Relaxed crystal structures

SrZrSi (P4/nmm), relaxed in r2SCAN:
{"group": "P4/nmm", "origin": 2, "cell": {"a": 3.804, "c": 12.432}, "sites": [["Sr", "2c", 0.25, 0.25, 0.1409], ["Zr", "2c", 0.25, 0.25, 0.6034], ["Si", "2c", 0.25, 0.25, 0.3845]]}

SrZrSi (I4/mmm), relaxed in r2SCAN:
{"group": "I4/mmm", "cell": {"a": 4.385, "c": 16.641}, "sites": [["Sr", "4e", 0, 0, 0.3248], ["Zr", "4c", 0, 0.5, 0], ["Si", "4e", 0, 0, 0.1132]]}

SrZrSi (P4/nmm), relaxed in r2SCAN:
{"group": "P4/nmm", "origin": 2, "cell": {"a": 4.488, "c": 8.029}, "sites": [["Sr", "2c", 0.25, 0.25, 0.6502], ["Zr", "2a", 0.75, 0.25, 0], ["Si", "2c", 0.25, 0.25, 0.2117]]}

SrZrSi (Cmcm), relaxed in r2SCAN:
{"group": "Cmcm", "cell": {"a": 3.869, "b": 23.351, "c": 3.799}, "sites": [["Sr", "4c", 0, 0.1728, 0.25], ["Zr", "4c", 0, 0.4449, 0.25], ["Si", "4c", 0, 0.0379, 0.25]]}

SrZrSi (Pmmn), relaxed in r2SCAN:
{"group": "Pmmn", "origin": 2, "cell": {"a": 3.795, "b": 3.808, "c": 141.746}, "sites": [["Sr", "2b", 0.25, 0.75, 0.2209], ["Sr", "2b", 0.25, 0.75, 0.2695], ["Sr", "2b", 0.25, 0.75, 0.3179], ["Sr", "2b", 0.25, 0.75, 0.3662], ["Sr", "2b", 0.25, 0.75, 0.4146], ["Sr", "2b", 0.25, 0.75, 0.463], ["Sr", "2b", 0.25, 0.75, 0.5124], ["Sr", "2b", 0.25, 0.75, 0.5612], ["Sr", "2b", 0.25, 0.75, 0.6096], ["Sr", "2b", 0.25, 0.75, 0.658], ["Sr", "2b", 0.25, 0.75, 0.7063], ["Sr", "2b", 0.25, 0.75, 0.7547], ["Zr", "2b", 0.25, 0.75, 0.0074], ["Zr", "2a", 0.25, 0.25, 0.0423], ["Zr", "2b", 0.25, 0.75, 0.0773], ["Zr", "2a", 0.25, 0.25, 0.1122], ["Zr", "2b", 0.25, 0.75, 0.1471], ["Zr", "2a", 0.25, 0.25, 0.1822], ["Zr", "2a", 0.25, 0.25, 0.9724], ["Zr", "2b", 0.25, 0.75, 0.9375], ["Zr", "2a", 0.25, 0.25, 0.9026], ["Zr", "2b", 0.25, 0.75, 0.8676], ["Zr", "2a", 0.25, 0.25, 0.8327], ["Zr", "2b", 0.25, 0.75, 0.7981], ["Si", "2a", 0.25, 0.25, 0.0229], ["Si", "2b", 0.25, 0.75, 0.0579], ["Si", "2a", 0.25, 0.25, 0.0928], ["Si", "2b", 0.25, 0.75, 0.1278], ["Si", "2a", 0.25, 0.25, 0.1628], ["Si", "2b", 0.25, 0.75, 0.1983], ["Si", "2b", 0.25, 0.75, 0.988], ["Si", "2a", 0.25, 0.25, 0.953], ["Si", "2b", 0.25, 0.75, 0.9181], ["Si", "2a", 0.25, 0.25, 0.8832], ["Si", "2b", 0.25, 0.75, 0.8482], ["Si", "2a", 0.25, 0.25, 0.8132]]}

SrZrSi (P21/m), relaxed in r2SCAN:
{"group": "P2_1/m", "cell": {"a": 5.323, "b": 3.919, "c": 107.703, "beta": 90.62}, "sites": [["Sr", "2e", 0.1762, 0.25, 0.241], ["Sr", "2e", 0.1929, 0.25, 0.2874], ["Sr", "2e", 0.2098, 0.25, 0.3321], ["Sr", "2e", 0.2226, 0.25, 0.3766], ["Sr", "2e", 0.2334, 0.25, 0.4211], ["Sr", "2e", 0.2433, 0.25, 0.4658], ["Sr", "2e", 0.2522, 0.25, 0.5114], ["Sr", "2e", 0.2616, 0.25, 0.5567], ["Sr", "2e", 0.2718, 0.25, 0.6012], ["Sr", "2e", 0.2835, 0.25, 0.6456], ["Sr", "2e", 0.2977, 0.25, 0.6902], ["Sr", "2e", 0.3176, 0.25, 0.7355], ["Sr", "2e", 0.3269, 0.25, 0.7817], ["Zr", "2e", 0.0857, 0.25, 0.819], ["Zr", "2e", 0.3398, 0.25, 0.851], ["Zr", "2e", 0.102, 0.25, 0.883], ["Zr", "2e", 0.3537, 0.25, 0.9151], ["Zr", "2e", 0.1161, 0.25, 0.9472], ["Zr", "2e", 0.3677, 0.25, 0.9792], ["Zr", "2e", 0.1302, 0.25, 0.0113], ["Zr", "2e", 0.3817, 0.25, 0.0434], ["Zr", "2e", 0.1443, 0.25, 0.0754], ["Zr", "2e", 0.3957, 0.25, 0.1075], ["Zr", "2e", 0.1582, 0.25, 0.1395], ["Zr", "2e", 0.4085, 0.25, 0.1717], ["Zr", "2e", 0.1675, 0.25, 0.2025], ["Si", "2e", 0.5969, 0.25, 0.8101], ["Si", "2e", 0.8289, 0.25, 0.8424], ["Si", "2e", 0.6089, 0.25, 0.8744], ["Si", "2e", 0.8426, 0.25, 0.9065], ["Si", "2e", 0.6235, 0.25, 0.9386], ["Si", "2e", 0.8566, 0.25, 0.9706], ["Si", "2e", 0.6376, 0.25, 0.0027], ["Si", "2e", 0.8705, 0.25, 0.0348], ["Si", "2e", 0.6517, 0.25, 0.0668], ["Si", "2e", 0.8845, 0.25, 0.0989], ["Si", "2e", 0.6655, 0.25, 0.131], ["Si", "2e", 0.8987, 0.25, 0.1631], ["Si", "2e", 0.6734, 0.25, 0.1955]]}

SrZrSi (Pmmn), relaxed in r2SCAN:
{"group": "Pmmn", "origin": 2, "cell": {"a": 3.798, "b": 3.798, "c": 154.132}, "sites": [["Sr", "2a", 0.25, 0.25, 0.2435], ["Sr", "2a", 0.25, 0.25, 0.288], ["Sr", "2a", 0.25, 0.25, 0.3325], ["Sr", "2a", 0.25, 0.25, 0.3769], ["Sr", "2a", 0.25, 0.25, 0.4214], ["Sr", "2a", 0.25, 0.25, 0.466], ["Sr", "2a", 0.25, 0.25, 0.5114], ["Sr", "2a", 0.25, 0.25, 0.5563], ["Sr", "2a", 0.25, 0.25, 0.6008], ["Sr", "2a", 0.25, 0.25, 0.6453], ["Sr", "2a", 0.25, 0.25, 0.6898], ["Sr", "2a", 0.25, 0.25, 0.7343], ["Sr", "2a", 0.25, 0.25, 0.7789], ["Zr", "2b", 0.25, 0.75, 0.0068], ["Zr", "2a", 0.25, 0.25, 0.0389], ["Zr", "2b", 0.25, 0.75, 0.0711], ["Zr", "2a", 0.25, 0.25, 0.1032], ["Zr", "2b", 0.25, 0.75, 0.1354], ["Zr", "2a", 0.25, 0.25, 0.1675], ["Zr", "2b", 0.25, 0.75, 0.1996], ["Zr", "2a", 0.25, 0.25, 0.9746], ["Zr", "2b", 0.25, 0.75, 0.9425], ["Zr", "2a", 0.25, 0.25, 0.9103], ["Zr", "2b", 0.25, 0.75, 0.8782], ["Zr", "2a", 0.25, 0.25, 0.846], ["Zr", "2b", 0.25, 0.75, 0.8138], ["Si", "2a", 0.25, 0.25, 0.0211], ["Si", "2b", 0.25, 0.75, 0.0532], ["Si", "2a", 0.25, 0.25, 0.0854], ["Si", "2b", 0.25, 0.75, 0.1175], ["Si", "2a", 0.25, 0.25, 0.1497], ["Si", "2b", 0.25, 0.75, 0.182], ["Si", "2b", 0.25, 0.75, 0.9889], ["Si", "2a", 0.25, 0.25, 0.9568], ["Si", "2b", 0.25, 0.75, 0.9246], ["Si", "2a", 0.25, 0.25, 0.8925], ["Si", "2b", 0.25, 0.75, 0.8603], ["Si", "2a", 0.25, 0.25, 0.8282], ["Si", "2b", 0.25, 0.75, 0.7958]]}

SrZrSi (P2/m), relaxed in r2SCAN:
{"group": "P2/m", "cell": {"a": 7.417, "b": 3.865, "c": 48.28, "beta": 90.42}, "sites": [["Sr", "2m", 0.0679, 0, 0.184], ["Sr", "2m", 0.3492, 0, 0.9633], ["Sr", "2m", 0.3592, 0, 0.1103], ["Sr", "2m", 0.3639, 0, 0.2554], ["Sr", "2n", 0.1363, 0.5, 0.7388], ["Sr", "2n", 0.1403, 0.5, 0.8898], ["Sr", "2n", 0.151, 0.5, 0.0367], ["Sr", "2n", 0.4286, 0.5, 0.8171], ["Zr", "2m", 0.1174, 0, 0.3668], ["Zr", "2m", 0.1284, 0, 0.573], ["Zr", "2m", 0.3716, 0, 0.4268], ["Zr", "2m", 0.3799, 0, 0.6332], ["Zr", "2n", 0.1237, 0.5, 0.4702], ["Zr", "2n", 0.133, 0.5, 0.6735], ["Zr", "2n", 0.3669, 0.5, 0.3234], ["Zr", "2n", 0.3765, 0.5, 0.5298], ["Si", "2m", 0.1113, 0, 0.3086], ["Si", "2m", 0.1259, 0, 0.5163], ["Si", "2m", 0.3743, 0, 0.4837], ["Si", "2m", 0.379, 0, 0.6913], ["Si", "2n", 0.1222, 0.5, 0.4135], ["Si", "2n", 0.1305, 0.5, 0.6184], ["Si", "2n", 0.3694, 0.5, 0.38], ["Si", "2n", 0.3802, 0.5, 0.5866]]}
